Relaxed structures: P42/mnm IrO2(100) on P-4m2 InGaP2(112) [zincblende (110)]

3 cells of IrO2(100) on 1 of InGaP2(112), with [01-1] along [1-10]; the film is strained by +3.6% and +2.9% in the plane and −4.4% along its normal. The learned potential PET-MAD placed the film on the substrate, for up to three pairs of terminations. DFT then relaxed up to 6 Å on each side of the interface, with the rest of the substrate held and the rest of the film rigid, and the same atoms of each slab alone.

The interface (11 Ga, 11 In, 18 Ir, 36 O and 22 P atoms), relaxed in r2SCAN+rVV10:
98
Lattice="5.6352 0 0 0 8.0219 0 0 0 48" pbc="T T F"
P 4.179 1.657 7.039
P 3.953 5.893 7.195
In 5.257 3.819 7.703
Ga 5.234 7.747 7.768
In 2.818 1.778 9.216
Ga 2.808 5.791 9.291
P 1.402 7.706 9.258
P 1.413 3.874 9.436
P 4.22 5.732 11.239
P 4.183 1.892 11.389
Ga 5.616 3.798 11.36
In 5.619 7.838 11.364
Ga 2.818 1.822 13.339
P 1.409 3.742 13.254
In 2.818 5.833 13.339
P 1.409 7.925 13.424
P 4.226 1.762 15.259
In 0 3.854 15.344
Ga 0 7.865 15.344
P 4.226 5.945 15.429
In 2.818 1.875 17.35
Ga 2.818 5.886 17.35
P 1.409 7.805 17.265
P 1.409 3.966 17.435
P 4.226 5.826 19.27
P 4.226 1.987 19.44
Ga 0 3.906 19.355
In 0 7.917 19.355
P 1.409 3.846 21.275
P 1.409 0.007 21.445
Ga 2.818 1.927 21.36
In 2.818 5.938 21.36
P 4.218 1.889 23.25
In 5.621 3.967 23.313
Ga 5.592 7.987 23.358
P 4.207 6.045 23.527
P 1.438 7.934 25.218
In 2.917 1.96 25.409
P 1.361 4.025 25.404
Ga 2.657 5.98 25.394
Ga 5.25 4.151 27.04
P 4.691 1.926 27.257
In 1.028 0.401 27.67
P 3.392 5.547 27.665
O 4.016 6.924 28.339
O 2.155 2.146 28.445
O 0.499 4.852 28.513
Ir 2.126 4.062 29.225
Ir 3.793 1.319 29.269
Ir 0.16 6.598 29.343
O 3.715 3.131 30.027
O 5.434 0.416 30.126
O 1.827 5.857 30.127
O 0.817 3.07 30.608
O 2.637 0.379 30.659
O 4.521 5.705 30.664
Ir 1.006 1.227 31.446
Ir 4.807 3.89 31.452
Ir 2.914 6.586 31.496
O 5.021 2.068 32.269
O 3.147 4.731 32.284
O 1.256 7.421 32.29
O 2.199 2.06 32.767
O 0.316 4.734 32.785
O 4.082 7.412 32.804
Ir 3.843 1.229 33.599
Ir 1.964 3.893 33.597
Ir 0.086 6.573 33.607
O 5.491 0.39 34.402
O 3.613 3.064 34.402
O 1.734 5.738 34.402
O 2.673 0.386 34.941
O 0.795 3.06 34.941
O 4.551 5.734 34.941
Ir 1.019 1.213 35.742
Ir 4.776 3.887 35.742
Ir 2.898 6.561 35.742
O 5.017 2.058 36.584
O 3.139 4.732 36.584
O 1.26 7.406 36.584
O 2.209 2.063 37.044
O 0.331 4.737 37.044
O 4.087 7.411 37.044
Ir 3.833 1.211 37.894
Ir 1.955 3.885 37.894
Ir 0.077 6.559 37.894
O 5.419 0.332 38.791
O 3.541 3.006 38.791
O 1.663 5.679 38.791
O 2.666 0.38 39.197
O 0.787 3.054 39.197
O 4.544 5.728 39.197
Ir 0.985 1.189 40.009
Ir 4.742 3.863 40.009
Ir 2.863 6.537 40.009
O 5.218 2.195 40.959
O 3.34 4.869 40.959
O 1.461 7.543 40.959

The slab of P-4m2 InGaP2(112) [zincblende (110)] alone (11 Ga, 11 In and 22 P atoms), relaxed in r2SCAN+rVV10:
44
Lattice="5.6352 0 0 0 8.0219 0 0 0 34.56" pbc="T T F"
P 4.179 1.657 6.97
P 3.953 5.893 7.125
In 5.257 3.819 7.633
Ga 5.234 7.747 7.698
In 2.818 1.778 9.146
Ga 2.808 5.791 9.222
P 1.402 7.706 9.189
P 1.413 3.874 9.366
P 4.22 5.732 11.169
P 4.183 1.892 11.319
Ga 5.616 3.798 11.29
In 5.619 7.838 11.294
P 1.409 3.742 13.185
Ga 2.818 1.822 13.27
In 2.818 5.833 13.27
P 1.409 7.925 13.354
P 4.226 1.762 15.19
In 0 3.854 15.275
Ga 0 7.865 15.275
P 4.226 5.945 15.36
P 1.409 7.805 17.195
In 2.818 1.875 17.28
Ga 2.818 5.886 17.28
P 1.409 3.966 17.365
P 4.226 5.826 19.201
Ga 0 3.906 19.285
In 0 7.917 19.285
P 4.226 1.987 19.37
P 1.409 3.846 21.206
Ga 2.818 1.927 21.291
In 2.818 5.938 21.291
P 1.409 0.007 21.376
P 4.181 1.854 23.248
In 5.613 3.934 23.271
Ga 5.623 7.974 23.276
P 4.221 6.046 23.392
P 1.413 7.894 25.204
Ga 2.821 5.985 25.348
In 2.824 1.967 25.428
P 1.413 4.067 25.368
Ga 5.236 4.022 26.84
In 5.246 7.952 26.94
P 3.953 5.867 27.44
P 4.182 2.1 27.596

The strained slab of P42/mnm IrO2(100) alone (18 Ir and 36 O atoms), relaxed in r2SCAN+rVV10:
54
Lattice="5.6352 0 0 0 8.0219 0 0 0 25.6" pbc="T T F"
O 2.32 2.167 6.574
O 0.442 4.841 6.574
O 4.198 7.515 6.574
Ir 3.81 1.222 7.475
Ir 1.932 3.896 7.475
Ir 0.053 6.569 7.475
O 5.495 0.41 8.267
O 3.617 3.084 8.267
O 1.738 5.758 8.267
O 2.633 0.377 8.736
O 0.755 3.05 8.736
O 4.512 5.724 8.736
Ir 1.02 1.235 9.594
Ir 4.777 3.908 9.594
Ir 2.899 6.582 9.594
O 5.03 2.083 10.426
O 3.152 4.757 10.425
O 1.273 7.431 10.426
O 2.217 2.087 10.905
O 0.338 4.761 10.905
O 4.095 7.435 10.905
Ir 3.849 1.242 11.737
Ir 1.97 3.916 11.737
Ir 0.092 6.589 11.737
O 5.5 0.408 12.537
O 3.621 3.083 12.537
O 1.743 5.756 12.537
O 2.681 0.405 13.075
O 0.803 3.079 13.075
O 4.56 5.753 13.075
Ir 1.028 1.232 13.876
Ir 4.784 3.906 13.876
Ir 2.906 6.58 13.876
O 5.026 2.077 14.719
O 3.147 4.751 14.719
O 1.269 7.425 14.719
O 2.217 2.082 15.178
O 0.339 4.755 15.178
O 4.096 7.429 15.178
Ir 3.842 1.23 16.028
Ir 1.963 3.904 16.028
Ir 0.085 6.578 16.028
O 5.428 0.35 16.925
O 3.549 3.024 16.925
O 1.671 5.698 16.925
O 2.674 0.399 17.332
O 0.796 3.073 17.332
O 4.552 5.747 17.332
Ir 0.993 1.208 18.143
Ir 4.75 3.882 18.143
Ir 2.871 6.556 18.143
O 5.226 2.213 19.094
O 3.348 4.888 19.094
O 1.47 7.561 19.094
